Relaxed point defects in FeGe2 (I4/mcm)

Each is one defect in a periodic cell, named by the atoms that it adds and removes. Nearby atoms may have rearranged, and its site needn't be the most stable one. Unless it was free, the lattice is the bulk crystal's, which may come from another functional.

P in place of one Fe atom (Fe15Ge32P, net moment 2 μB), relaxed in r2SCAN:
48
Lattice="5.9114 -5.9114 -4.9179 -5.9114 -5.9114 -4.9179 -5.9114 5.9114 -4.9179" pbc="T T T"
P -5.485 -5.913 -13.521
Ge -3.705 -6.836 -12.178
Ge -4.994 -3.735 -12.171
Fe -2.967 -2.959 -11.065
Ge -0.975 -9.732 -9.928
Ge -2.123 -0.942 -9.934
Ge -2.035 -6.828 -9.809
Ge -3.898 -5 -9.831
Ge -6.831 -3.878 -9.827
Ge -0.95 -3.883 -9.844
Ge -4.997 -2.036 -9.819
Ge -7.93 -0.942 -9.839
Fe 0.009 -5.908 -8.604
Fe -2.932 -2.923 -8.601
Fe -5.916 0.002 -8.605
Ge -0.95 -7.933 -7.365
Ge -3.896 -6.817 -7.379
Ge 2.043 -6.807 -7.35
Ge -2.036 -4.989 -7.398
Ge -5 -3.893 -7.372
Ge 0.909 -3.846 -7.378
Ge -6.81 -2.053 -7.352
Ge -3.877 -0.915 -7.355
Ge -7.929 0.949 -7.369
Ge -4.998 2.041 -7.392
Ge -0.974 -2.084 -7.28
Ge -2.121 0.949 -7.274
Fe -0.035 0.018 -6.301
Fe 2.934 -2.959 -6.156
Fe -0.014 -5.902 -6.149
Fe -2.977 -2.946 -6.135
Fe -5.925 -0.002 -6.142
Fe -2.967 2.966 -6.144
Ge -3.706 -4.981 -5.03
Ge -4.994 3.739 -5.038
Ge 2.034 -4.99 -4.936
Ge -0.9 -3.852 -4.939
Ge -5.003 -2.059 -4.912
Ge 0.911 -2.011 -4.92
Ge -2.038 -0.914 -4.904
Ge -3.869 0.901 -4.941
Fe -2.975 -2.965 -3.679
Fe 2.98 -2.983 -3.69
Fe -0.007 0.003 -3.683
Fe -2.974 2.97 -3.695
Ge -0.921 -2.029 -2.464
Ge -2.039 0.921 -2.47
Fe -0.035 -0.012 -1.073

P in place of one Ge atom (Fe16Ge31P), relaxed in r2SCAN:
48
Lattice="5.9114 -5.9114 -4.9179 -5.9114 -5.9114 -4.9179 -5.9114 5.9114 -4.9179" pbc="T T T"
Fe -5.906 -5.896 -13.527
Ge -3.869 -6.824 -12.295
Ge -5.01 -3.872 -12.271
Fe -2.94 -8.862 -11.062
Fe -2.953 -2.958 -11.074
Ge -0.866 -9.733 -9.836
Ge -2.055 -6.822 -9.836
Ge -3.872 -4.995 -9.836
Ge -6.826 -3.87 -9.836
Ge -0.908 -3.892 -9.836
Ge -4.993 -2.037 -9.836
Ge -7.951 -0.916 -9.836
Ge -2.036 -0.913 -9.836
Fe -2.94 -8.862 -8.609
Fe 0.031 -5.981 -8.625
Fe -2.953 -2.958 -8.598
Fe -5.914 0.003 -8.598
Ge -0.917 -7.966 -7.353
Ge -3.869 -6.824 -7.377
Ge -2.038 -4.993 -7.377
Ge -5.01 -3.872 -7.4
Ge 0.912 -3.877 -7.381
Ge -6.828 -2.054 -7.4
Ge -0.922 -2.043 -7.373
Ge -3.853 -0.898 -7.422
Ge -7.949 0.918 -7.377
Ge -2.036 0.919 -7.376
Ge -4.999 2.034 -7.373
Ge 2.058 -6.809 -7.331
Fe -0.002 -5.909 -6.156
Fe -5.906 -5.896 -6.144
Fe -3.026 -2.925 -6.128
Fe -5.881 -0.07 -6.128
Fe 0 -0.006 -6.148
Fe -2.962 2.956 -6.148
Ge -3.866 -5.011 -4.918
Ge 2.042 -4.992 -4.918
Ge -0.936 -3.864 -4.918
P -4.997 -2.041 -4.918
Ge 0.909 -2.046 -4.918
Ge -2.037 -0.899 -4.918
Ge -3.854 0.918 -4.918
Ge -5.001 3.864 -4.918
Fe -3.026 -2.925 -3.707
Fe 0 -0.006 -3.688
Fe -2.962 2.956 -3.688
Ge -0.922 -2.043 -2.463
Ge -2.036 0.919 -2.46

Mg in place of one Fe atom (Fe15Ge32Mg, net moment 3.1 μB), relaxed in r2SCAN:
48
Lattice="5.9114 -5.9114 -4.9179 -5.9114 -5.9114 -4.9179 -5.9114 5.9114 -4.9179" pbc="T T T"
Ge -3.805 -6.852 -12.135
Ge -4.97 -3.805 -12.135
Fe -8.862 -2.951 -11.065
Fe -2.951 -2.961 -11.065
Ge -0.941 -9.716 -9.995
Ge -2.107 -0.941 -9.995
Ge -0.917 -3.866 -9.853
Ge -7.957 -0.917 -9.853
Ge -2.035 -6.825 -9.849
Ge -3.869 -4.999 -9.824
Ge -6.824 -3.869 -9.824
Ge -4.997 -2.035 -9.849
Fe 0 -5.911 -8.606
Fe -2.934 -2.934 -8.606
Fe -5.911 0 -8.606
Mg 0 0 -8.606
Ge -0.917 -7.957 -7.36
Ge -3.869 -6.824 -7.389
Ge 2.035 -6.825 -7.364
Ge -2.035 -4.997 -7.364
Ge -4.999 -3.869 -7.389
Ge 0.917 -3.866 -7.36
Ge -6.825 -2.035 -7.364
Ge -3.866 -0.917 -7.36
Ge -7.957 0.917 -7.36
Ge -4.997 2.035 -7.364
Ge -0.941 -2.107 -7.217
Ge -2.107 0.941 -7.217
Fe 0 -5.911 -6.147
Fe -2.961 -2.951 -6.147
Fe 2.951 -2.961 -6.147
Fe -5.911 0 -6.147
Fe 0 0 -6.118
Ge -3.805 -4.97 -5.077
Ge -4.97 3.805 -5.077
Ge 2.045 -4.995 -4.935
Ge -0.914 -3.876 -4.931
Ge -4.995 -2.045 -4.935
Ge 0.913 -2.042 -4.906
Ge -2.042 -0.913 -4.906
Ge -3.876 0.914 -4.931
Fe -2.978 -2.978 -3.688
Fe 2.978 -2.978 -3.688
Fe 0 0 -3.688
Fe -2.978 2.978 -3.688
Ge -0.913 -2.042 -2.471
Ge -2.042 0.913 -2.471
Fe 0 0 -1.259

Mg in place of one Ge atom (Fe16Ge31Mg), relaxed in r2SCAN:
48
Lattice="5.9114 -5.9114 -4.9179 -5.9114 -5.9114 -4.9179 -5.9114 5.9114 -4.9179" pbc="T T T"
Ge -4.982 -3.852 -12.353
Ge -3.868 -6.824 -12.295
Fe -5.913 -5.896 -11.065
Fe -8.851 -2.958 -11.065
Fe -2.957 -2.954 -11.057
Ge -1.004 -9.871 -9.836
Ge -1.982 -6.842 -9.836
Ge -3.85 -5.007 -9.836
Ge -6.814 -3.858 -9.836
Ge -0.915 -3.842 -9.836
Ge -5.004 -2.048 -9.836
Ge -7.963 -0.894 -9.836
Ge -2.052 -0.914 -9.836
Fe -5.913 -5.896 -8.607
Fe -0.04 -5.826 -8.577
Fe -8.851 -2.958 -8.607
Fe -2.957 -2.954 -8.614
Fe -5.909 -0.002 -8.614
Fe -0.006 -0.028 -8.605
Ge -0.896 -7.938 -7.435
Ge -3.868 -6.824 -7.377
Ge 2.023 -6.844 -7.427
Ge -2.05 -5.006 -7.377
Ge 0.916 -3.856 -7.372
Ge -0.9 -2.04 -7.382
Ge -7.962 0.905 -7.377
Ge -2.057 0.899 -7.365
Ge -4.995 2.055 -7.382
Ge -4.982 -3.852 -7.318
Ge -6.808 -2.026 -7.318
Ge -3.888 -0.933 -7.326
Fe -2.87 -2.995 -6.177
Fe -5.951 0.085 -6.177
Fe 0.002 -5.913 -6.139
Fe 2.928 -2.961 -6.148
Ge 2.042 -5.007 -4.918
Ge -3.887 -4.937 -4.918
Ge -0.886 -3.871 -4.918
Mg -4.989 -2.034 -4.918
Ge 0.917 -2.036 -4.918
Ge -2.075 -0.948 -4.918
Ge -3.903 0.881 -4.918
Ge -4.992 3.873 -4.918
Fe -2.87 -2.995 -3.659
Fe 2.928 -2.961 -3.687
Ge -0.9 -2.04 -2.454
Ge -2.057 0.899 -2.471
Fe -0.006 -0.028 -1.231

In in place of one Fe atom (Fe15Ge32In, net moment 2.4 μB), relaxed in r2SCAN:
48
Lattice="5.9114 -5.9114 -4.9179 -5.9114 -5.9114 -4.9179 -5.9114 5.9114 -4.9179" pbc="T T T"
In -5.907 -5.909 -13.522
Ge -3.731 -6.85 -12.093
Ge -4.965 -3.734 -12.093
Fe -2.94 -2.964 -11.063
Fe -8.851 -2.942 -11.063
Fe -5.906 -5.909 -11.018
Ge -0.936 -9.645 -10.034
Ge -2.17 -0.938 -10.034
Ge -2.026 -6.821 -9.828
Ge -3.861 -4.994 -9.809
Ge -6.821 -3.863 -9.809
Ge -0.926 -3.87 -9.84
Ge -4.993 -2.028 -9.829
Ge -7.945 -0.928 -9.841
Fe -2.924 -8.891 -8.604
Fe -5.906 -5.908 -8.604
Fe 0.005 -5.908 -8.604
Fe -8.889 -2.926 -8.604
Fe -2.924 -2.926 -8.604
Fe -5.906 0.003 -8.604
Ge -0.926 -7.947 -7.369
Ge -3.861 -6.823 -7.4
Ge 2.037 -6.821 -7.381
Ge -2.026 -4.996 -7.38
Ge -4.992 -3.864 -7.4
Ge 0.937 -3.869 -7.369
Ge -6.819 -2.029 -7.381
Ge -3.867 -0.928 -7.369
Ge -7.945 0.934 -7.368
Ge -4.993 2.034 -7.381
Ge -0.936 -2.172 -7.174
Ge -2.169 0.944 -7.175
Fe -5.907 -5.909 -6.191
Fe 0.005 -5.908 -6.146
Fe 2.95 -2.964 -6.145
Fe -2.962 -2.942 -6.146
Fe -5.906 0.003 -6.146
Ge -3.732 -4.967 -5.116
Ge -4.965 3.74 -5.116
Ge 2.044 -4.977 -4.922
Ge -0.908 -3.877 -4.91
Ge -4.975 -2.036 -4.923
Ge 0.92 -2.042 -4.891
Ge -2.04 -0.912 -4.891
Ge -3.875 0.916 -4.91
Fe -2.977 -2.98 -3.687
Ge -0.909 -2.042 -2.483
Ge -2.04 0.918 -2.482

In in place of one Ge atom (Fe16Ge31In), relaxed in r2SCAN:
48
Lattice="5.9114 -5.9114 -4.9179 -5.9114 -5.9114 -4.9179 -5.9114 5.9114 -4.9179" pbc="T T T"
Ge -3.869 -6.825 -12.295
Ge -4.987 -3.871 -12.298
Fe -5.914 -5.906 -11.064
Fe -8.862 -2.958 -11.064
Fe -2.957 -2.954 -11.058
Ge -0.994 -9.861 -9.836
Ge -2.032 -6.825 -9.836
Ge -3.863 -5.001 -9.836
Ge -6.824 -3.869 -9.836
Ge -0.917 -3.843 -9.836
Ge -5.006 -2.05 -9.836
Ge -7.957 -0.907 -9.836
Ge -2.047 -0.917 -9.836
Fe -5.914 -5.906 -8.608
Fe -0.035 -5.833 -8.577
Fe -8.862 -2.958 -8.608
Fe -2.957 -2.954 -8.613
Fe -5.909 -0.002 -8.613
Fe -0.001 -0.023 -8.603
Ge -0.916 -7.943 -7.38
Ge -3.869 -6.825 -7.377
Ge 2.048 -6.819 -7.363
Ge -2.05 -5.006 -7.377
Ge -4.987 -3.871 -7.373
Ge 0.913 -3.855 -7.374
Ge -6.827 -2.032 -7.373
Ge -0.899 -2.042 -7.38
Ge -3.863 -0.907 -7.391
Ge -7.961 0.906 -7.377
Ge -2.042 0.913 -7.37
Ge -4.998 2.056 -7.38
Fe -2.877 -2.991 -6.176
Fe 2.933 -2.957 -6.15
Fe -5.947 0.079 -6.176
Fe 0.002 -5.913 -6.14
Ge -3.869 -4.988 -4.918
Ge 2.039 -5.003 -4.918
Ge -0.887 -3.873 -4.918
In -5.005 -2.049 -4.918
Ge 0.914 -2.04 -4.918
Ge -2.05 -0.929 -4.918
Ge -3.885 0.906 -4.918
Ge -4.996 3.87 -4.918
Fe -2.877 -2.991 -3.659
Fe 2.933 -2.957 -3.686
Ge -0.899 -2.042 -2.456
Ge -2.042 0.913 -2.466
Fe -0.001 -0.023 -1.232

Bi in place of one Fe atom (BiFe15Ge32, net moment 1.4 μB), relaxed in r2SCAN:
48
Lattice="5.9114 -5.9114 -4.9179 -5.9114 -5.9114 -4.9179 -5.9114 5.9114 -4.9179" pbc="T T T"
Ge -3.68 -6.855 -12.048
Ge -4.968 -3.68 -12.048
Fe -2.934 -2.977 -11.065
Fe -8.846 -2.934 -11.065
Ge -0.943 -9.591 -10.083
Ge -2.232 -0.943 -10.083
Ge -2.027 -6.827 -9.815
Ge -3.859 -4.99 -9.798
Ge -6.832 -3.859 -9.798
Ge -0.945 -3.881 -9.84
Ge -4.996 -2.027 -9.815
Ge -7.942 -0.945 -9.84
Fe 0 -5.911 -8.606
Fe -2.923 -2.923 -8.606
Fe -5.911 0 -8.606
Bi 0 0 -8.606
Ge -0.945 -7.942 -7.372
Ge -3.859 -6.832 -7.414
Ge 2.027 -6.827 -7.398
Ge -2.027 -4.996 -7.398
Ge -4.99 -3.859 -7.414
Ge 0.945 -3.881 -7.372
Ge -6.827 -2.027 -7.398
Ge -3.881 -0.945 -7.372
Ge -7.942 0.945 -7.372
Ge -4.996 2.027 -7.398
Ge -0.943 -2.232 -7.13
Ge -2.232 0.943 -7.13
Fe 0 -5.911 -6.147
Fe 2.934 -2.977 -6.147
Fe -2.977 -2.934 -6.147
Fe -5.911 0 -6.147
Fe 0 0 -6.052
Ge -3.68 -4.968 -5.165
Ge -4.968 3.68 -5.165
Ge 2.03 -4.967 -4.922
Ge -0.915 -3.884 -4.897
Ge 0.921 -2.052 -4.88
Ge -4.967 -2.03 -4.922
Ge -2.052 -0.921 -4.88
Ge -3.884 0.915 -4.897
Fe -2.988 -2.988 -3.688
Fe 2.988 -2.988 -3.688
Fe 0 0 -3.688
Fe -2.988 2.988 -3.688
Ge -0.921 -2.052 -2.496
Ge -2.052 0.921 -2.496
Fe 0 0 -1.324

Bi in place of one Ge atom (BiFe16Ge31), relaxed in r2SCAN:
48
Lattice="5.9114 -5.9114 -4.9179 -5.9114 -5.9114 -4.9179 -5.9114 5.9114 -4.9179" pbc="T T T"
Fe -5.894 -5.916 -13.518
Ge -3.863 -6.821 -12.293
Ge -4.979 -3.887 -12.235
Fe -2.958 -8.852 -11.068
Fe -5.907 -5.908 -11.061
Fe -8.861 -2.954 -11.061
Fe -2.95 -2.947 -11.06
Ge -1.089 -9.958 -9.834
Ge -2.075 -6.794 -9.834
Ge -3.868 -4.987 -9.834
Ge -6.824 -3.871 -9.834
Ge -0.913 -3.835 -9.834
Ge -4.998 -2.045 -9.834
Ge -7.941 -0.915 -9.834
Ge -2.036 -0.931 -9.834
Fe -2.958 -8.852 -8.6
Fe -5.907 -5.908 -8.607
Fe -0.026 -5.829 -8.576
Fe -8.861 -2.953 -8.607
Fe -2.95 -2.947 -8.608
Fe -5.901 0.003 -8.608
Ge -3.83 -0.877 -7.457
Ge -3.863 -6.821 -7.375
Ge -2.04 -4.998 -7.375
Ge -4.979 -3.887 -7.432
Ge 0.922 -3.848 -7.374
Ge -6.84 -2.026 -7.433
Ge -0.89 -2.036 -7.376
Ge -7.951 0.913 -7.375
Ge -4.989 2.063 -7.376
Ge -0.929 -7.938 -7.317
Ge 2.081 -6.789 -7.293
Ge -2.027 0.927 -7.333
Fe -2.871 -2.984 -6.174
Fe -5.937 0.082 -6.174
Fe -5.894 -5.916 -6.15
Fe 0.011 -5.908 -6.142
Ge -3.836 -5.033 -4.916
Ge 2.026 -4.994 -4.916
Ge -0.877 -3.871 -4.916
Bi -5.05 -2.097 -4.916
Ge 0.921 -2.034 -4.916
Ge -2.019 -0.915 -4.916
Ge -3.869 0.934 -4.916
Ge -4.987 3.874 -4.916
Fe -2.871 -2.984 -3.658
Ge -0.89 -2.036 -2.456
Ge -2.027 0.927 -2.499

Al in place of one Fe atom (AlFe15Ge32, net moment 2.9 μB), relaxed in r2SCAN:
48
Lattice="5.9114 -5.9114 -4.9179 -5.9114 -5.9114 -4.9179 -5.9114 5.9114 -4.9179" pbc="T T T"
Al -5.907 -5.909 -13.522
Ge -3.794 -6.849 -12.183
Ge -4.966 -3.795 -12.182
Fe -2.953 -8.866 -11.063
Fe -5.907 -5.909 -11.108
Fe -2.948 -2.957 -11.063
Fe -8.859 -2.949 -11.064
Ge -0.936 -9.707 -9.944
Ge -2.107 -0.941 -9.942
Ge -2.034 -6.817 -9.841
Ge -3.873 -4.996 -9.831
Ge -6.819 -3.875 -9.83
Ge -0.914 -3.868 -9.848
Ge -4.997 -2.037 -9.839
Ge -7.947 -0.918 -9.846
Fe -2.937 -8.877 -8.605
Fe -5.907 -5.908 -8.604
Fe 0.006 -5.909 -8.605
Fe -8.876 -2.939 -8.605
Fe -2.937 -2.94 -8.604
Fe -5.906 0.004 -8.605
Ge -0.915 -7.949 -7.363
Ge -3.872 -6.821 -7.379
Ge 2.045 -6.818 -7.367
Ge -2.034 -5 -7.369
Ge -4.994 -3.875 -7.378
Ge 0.925 -3.865 -7.361
Ge -6.815 -2.037 -7.367
Ge -3.865 -0.917 -7.361
Ge -7.948 0.924 -7.363
Ge -4.997 2.043 -7.369
Ge -0.938 -2.11 -7.266
Ge -2.108 0.945 -7.265
Fe -5.907 -5.909 -6.1
Fe 0.006 -5.908 -6.146
Fe -2.954 -2.951 -6.146
Fe -5.906 0.002 -6.146
Ge -3.793 -4.968 -5.026
Ge -4.964 3.801 -5.027
Ge 2.049 -4.989 -4.93
Ge -0.903 -3.869 -4.924
Ge -4.985 -2.04 -4.928
Ge 0.918 -2.031 -4.912
Ge -2.029 -0.909 -4.911
Ge -3.866 0.912 -4.922
Fe -2.964 -2.967 -3.686
Ge -0.907 -2.03 -2.462
Ge -2.029 0.916 -2.462

Al in place of one Ge atom (AlFe16Ge31), relaxed in r2SCAN:
48
Lattice="5.9114 -5.9114 -4.9179 -5.9114 -5.9114 -4.9179 -5.9114 5.9114 -4.9179" pbc="T T T"
Ge -3.869 -6.825 -12.295
Ge -4.994 -3.857 -12.338
Fe -5.913 -5.905 -11.065
Fe -8.861 -2.958 -11.065
Fe -2.959 -2.957 -11.061
Ge -0.896 -9.763 -9.836
Ge -2.01 -6.841 -9.836
Ge -3.859 -5.006 -9.836
Ge -6.82 -3.864 -9.836
Ge -0.913 -3.858 -9.836
Ge -5.004 -2.048 -9.836
Ge -7.962 -0.903 -9.836
Ge -2.048 -0.907 -9.836
Fe -5.913 -5.905 -8.606
Fe -0.016 -5.88 -8.598
Fe -8.861 -2.958 -8.606
Fe -2.959 -2.957 -8.61
Fe -5.912 -0.003 -8.61
Fe -0.007 -0.016 -8.605
Ge -0.901 -7.949 -7.42
Ge -3.869 -6.825 -7.377
Ge 2.024 -6.843 -7.426
Ge -2.049 -5.005 -7.377
Ge 0.912 -3.865 -7.374
Ge -0.91 -2.044 -7.38
Ge -7.96 0.907 -7.377
Ge -2.052 0.904 -7.387
Ge -5 2.046 -7.38
Ge -4.994 -3.857 -7.333
Ge -6.812 -2.038 -7.333
Ge -3.888 -0.932 -7.327
Fe -2.925 -2.971 -6.155
Fe -5.927 0.031 -6.155
Fe -0.001 -5.914 -6.143
Fe 2.94 -2.963 -6.149
Ge -3.886 -4.965 -4.918
Ge 2.049 -5.004 -4.918
Ge -0.903 -3.869 -4.918
Al -4.965 -2.009 -4.918
Ge 0.914 -2.044 -4.918
Ge -2.06 -0.927 -4.918
Ge -3.883 0.895 -4.918
Ge -4.999 3.87 -4.918
Fe -2.925 -2.971 -3.68
Fe 2.94 -2.963 -3.687
Ge -0.91 -2.044 -2.456
Ge -2.052 0.904 -2.448
Fe -0.007 -0.016 -1.231

Sb in place of one Fe atom (Fe15Ge32Sb, net moment 1.6 μB), relaxed in r2SCAN:
48
Lattice="5.9114 -5.9114 -4.9179 -5.9114 -5.9114 -4.9179 -5.9114 5.9114 -4.9179" pbc="T T T"
Ge -3.7 -6.858 -12.098
Ge -4.965 -3.7 -12.098
Fe -2.939 -2.972 -11.065
Fe -8.851 -2.939 -11.065
Ge -0.947 -9.611 -10.032
Ge -2.211 -0.947 -10.032
Ge -2.034 -6.82 -9.822
Ge -3.868 -4.991 -9.81
Ge -6.832 -3.868 -9.81
Ge -0.941 -3.879 -9.839
Ge -5.002 -2.034 -9.822
Ge -7.943 -0.941 -9.839
Fe 0 -5.911 -8.606
Fe -2.929 -2.929 -8.606
Fe -5.911 0 -8.606
Sb 0 0 -8.606
Ge -0.941 -7.943 -7.373
Ge -3.868 -6.832 -7.402
Ge 2.034 -6.82 -7.39
Ge -2.034 -5.002 -7.39
Ge -4.991 -3.868 -7.402
Ge 0.941 -3.879 -7.373
Ge -6.82 -2.034 -7.39
Ge -3.879 -0.941 -7.373
Ge -7.943 0.941 -7.373
Ge -5.002 2.034 -7.39
Ge -0.947 -2.211 -7.18
Ge -2.211 0.947 -7.18
Fe 0 -5.911 -6.147
Fe 2.939 -2.972 -6.147
Fe -2.972 -2.939 -6.147
Fe -5.911 0 -6.147
Fe 0 0 -6.112
Ge -3.7 -4.965 -5.115
Ge -4.965 3.7 -5.115
Ge 2.032 -4.971 -4.922
Ge -0.909 -3.877 -4.904
Ge -4.971 -2.032 -4.922
Ge 0.92 -2.044 -4.892
Ge -2.044 -0.92 -4.892
Ge -3.877 0.909 -4.904
Fe -2.983 -2.983 -3.688
Fe 2.983 -2.983 -3.688
Fe 0 0 -3.688
Fe -2.983 2.983 -3.688
Ge -0.92 -2.044 -2.484
Ge -2.044 0.92 -2.484
Fe 0 0 -1.265

Sb in place of one Ge atom (Fe16Ge31Sb), relaxed in r2SCAN:
48
Lattice="5.9114 -5.9114 -4.9179 -5.9114 -5.9114 -4.9179 -5.9114 5.9114 -4.9179" pbc="T T T"
Fe -5.904 -5.914 -13.522
Ge -3.869 -6.825 -12.295
Ge -4.991 -3.883 -12.256
Fe -2.959 -8.86 -11.068
Fe -2.956 -2.953 -11.064
Ge -1.021 -9.888 -9.836
Ge -2.072 -6.806 -9.836
Ge -3.874 -4.992 -9.836
Ge -6.828 -3.873 -9.836
Ge -0.917 -3.853 -9.836
Ge -5.003 -2.048 -9.836
Ge -7.948 -0.918 -9.836
Ge -2.041 -0.926 -9.836
Fe -2.959 -8.86 -8.604
Fe -0.016 -5.872 -8.59
Fe -2.956 -2.953 -8.608
Fe -5.909 0 -8.608
Ge -3.869 -6.825 -7.377
Ge -2.044 -5 -7.377
Ge -4.991 -3.883 -7.416
Ge 0.915 -3.86 -7.377
Ge -6.839 -2.035 -7.416
Ge -0.904 -2.041 -7.377
Ge -3.843 -0.888 -7.444
Ge -7.955 0.912 -7.377
Ge -2.033 0.922 -7.351
Ge -4.997 2.052 -7.377
Ge -0.928 -7.947 -7.338
Ge 2.068 -6.799 -7.309
Fe -2.916 -2.972 -6.164
Fe -5.927 0.04 -6.164
Fe -5.904 -5.914 -6.15
Fe 0.003 -5.912 -6.146
Fe 0 -0.001 -6.146
Fe -2.957 2.956 -6.146
Ge -3.851 -5.028 -4.918
Ge 2.029 -4.996 -4.918
Ge -0.897 -3.872 -4.918
Sb -5.026 -2.07 -4.918
Ge 0.913 -2.04 -4.918
Ge -2.025 -0.91 -4.918
Ge -3.866 0.931 -4.918
Ge -4.996 3.869 -4.918
Fe -2.916 -2.972 -3.672
Fe 0 -0.001 -3.69
Fe -2.957 2.956 -3.69
Ge -0.904 -2.041 -2.459
Ge -2.033 0.922 -2.485

Ni in place of one Fe atom (Fe15Ge32Ni, net moment 2.4 μB), relaxed in r2SCAN:
48
Lattice="5.9114 -5.9114 -4.9179 -5.9114 -5.9114 -4.9179 -5.9114 5.9114 -4.9179" pbc="T T T"
Ni -5.91 -5.91 -13.522
Ge -3.892 -6.815 -12.254
Ge -5 -3.893 -12.254
Fe -2.954 -8.867 -11.064
Fe -2.947 -2.956 -11.064
Fe -8.859 -2.95 -11.064
Fe -5.906 -5.908 -11.025
Ge -0.902 -9.806 -9.873
Ge -2.009 -0.904 -9.875
Ge -2.035 -6.826 -9.839
Ge -3.86 -4.998 -9.835
Ge -6.816 -3.861 -9.835
Ge -0.903 -3.857 -9.833
Ge -4.988 -2.037 -9.839
Ge -7.957 -0.904 -9.832
Fe -2.937 -8.877 -8.605
Fe -5.906 -5.909 -8.605
Fe 0.006 -5.908 -8.604
Fe -8.876 -2.939 -8.605
Fe -2.937 -2.94 -8.604
Fe -5.906 0.003 -8.605
Ge -0.902 -7.96 -7.377
Ge -3.859 -6.818 -7.374
Ge 2.047 -6.826 -7.369
Ge -2.035 -4.99 -7.37
Ge -4.995 -3.863 -7.375
Ge 0.911 -3.856 -7.376
Ge -6.824 -2.038 -7.369
Ge -3.855 -0.905 -7.375
Ge -7.957 0.91 -7.377
Ge -4.988 2.044 -7.37
Ge -0.902 -2.011 -7.334
Ge -2.011 0.909 -7.335
Fe -5.905 -5.908 -6.183
Fe 0.005 -5.909 -6.146
Fe -2.954 -2.95 -6.145
Fe -5.906 0.003 -6.146
Ge -3.891 -5.003 -4.955
Ge -5 3.898 -4.956
Ge 2.058 -5.002 -4.915
Ge -0.912 -3.867 -4.921
Ge -5 -2.049 -4.914
Ge 0.917 -2.043 -4.915
Ge -2.041 -0.908 -4.915
Ge -3.865 0.921 -4.921
Fe -2.964 -2.967 -3.686
Ge -0.905 -2.043 -2.457
Ge -2.04 0.914 -2.458

Ni in place of one Ge atom (Fe16Ge31Ni), relaxed in r2SCAN:
48
Lattice="5.9114 -5.9114 -4.9179 -5.9114 -5.9114 -4.9179 -5.9114 5.9114 -4.9179" pbc="T T T"
Ge -4.985 -3.832 -12.389
Ge -3.871 -6.826 -12.295
Fe -5.919 -5.902 -11.063
Fe -8.858 -2.963 -11.063
Fe -2.959 -2.951 -11.061
Ge -0.858 -9.725 -9.836
Ge -1.982 -6.85 -9.836
Ge -3.86 -5.001 -9.836
Ge -6.818 -3.862 -9.836
Ge -0.913 -3.855 -9.836
Ge -5.007 -2.051 -9.836
Ge -7.957 -0.904 -9.836
Ge -2.049 -0.903 -9.836
Fe -5.919 -5.902 -8.608
Fe -0.041 -5.858 -8.585
Fe -8.858 -2.963 -8.608
Fe -2.959 -2.951 -8.61
Fe -5.906 -0.004 -8.61
Fe -0.009 0 -8.606
Ge -0.876 -7.94 -7.471
Ge 1.99 -6.877 -7.505
Ge -3.871 -6.826 -7.377
Ge -2.05 -5.005 -7.377
Ge 0.916 -3.864 -7.369
Ge -0.908 -2.04 -7.385
Ge -7.961 0.906 -7.377
Ge -2.069 0.887 -7.362
Ge -4.996 2.048 -7.385
Ge -4.985 -3.832 -7.282
Ge -6.788 -2.029 -7.282
Ge -3.921 -0.966 -7.248
Fe -2.902 -2.997 -6.169
Fe -5.952 0.053 -6.169
Fe 0.005 -5.915 -6.143
Fe 2.956 -2.964 -6.147
Ge 2.052 -5.004 -4.918
Ge -3.895 -4.938 -4.918
Ge -0.899 -3.869 -4.918
Ni -4.984 -2.028 -4.918
Ge 0.923 -2.042 -4.918
Ge -2.091 -0.957 -4.918
Ge -3.913 0.865 -4.918
Ge -4.997 3.879 -4.918
Fe -2.902 -2.997 -3.667
Fe 2.956 -2.964 -3.689
Ge -0.908 -2.04 -2.451
Ge -2.069 0.887 -2.473
Fe -0.009 0 -1.229

Hg in place of one Fe atom (Fe15Ge32Hg, net moment 2.5 μB), relaxed in r2SCAN:
48
Lattice="5.9114 -5.9114 -4.9179 -5.9114 -5.9114 -4.9179 -5.9114 5.9114 -4.9179" pbc="T T T"
Ge -3.754 -6.845 -12.091
Ge -4.978 -3.754 -12.091
Fe -2.941 -2.97 -11.065
Fe -8.853 -2.941 -11.065
Ge -0.933 -9.665 -10.04
Ge -2.157 -0.933 -10.04
Ge -2.031 -6.827 -9.832
Ge -3.865 -5 -9.809
Ge -6.823 -3.865 -9.809
Ge -0.928 -3.873 -9.835
Ge -4.996 -2.031 -9.832
Ge -7.95 -0.928 -9.835
Fe 0 -5.911 -8.606
Fe -2.929 -2.929 -8.606
Fe -5.911 0 -8.606
Hg 0 0 -8.606
Ge -0.928 -7.95 -7.377
Ge -3.865 -6.823 -7.404
Ge 2.031 -6.827 -7.381
Ge -2.031 -4.996 -7.381
Ge -5 -3.865 -7.404
Ge 0.928 -3.873 -7.377
Ge -6.827 -2.031 -7.381
Ge -3.873 -0.928 -7.377
Ge -7.95 0.928 -7.377
Ge -4.996 2.031 -7.381
Ge -0.933 -2.157 -7.173
Ge -2.157 0.933 -7.173
Fe 0 -5.911 -6.147
Fe 2.941 -2.97 -6.147
Fe -2.97 -2.941 -6.147
Fe -5.911 0 -6.147
Fe 0 0 -6.077
Ge -3.754 -4.978 -5.122
Ge -4.978 3.754 -5.122
Ge 2.039 -4.983 -4.918
Ge -0.916 -3.881 -4.914
Ge -4.983 -2.039 -4.918
Ge 0.912 -2.047 -4.891
Ge -2.047 -0.912 -4.891
Ge -3.881 0.916 -4.914
Fe -2.983 -2.983 -3.688
Fe 2.983 -2.983 -3.688
Fe 0 0 -3.688
Fe -2.983 2.983 -3.688
Ge -0.912 -2.047 -2.486
Ge -2.047 0.912 -2.486
Fe 0 0 -1.3
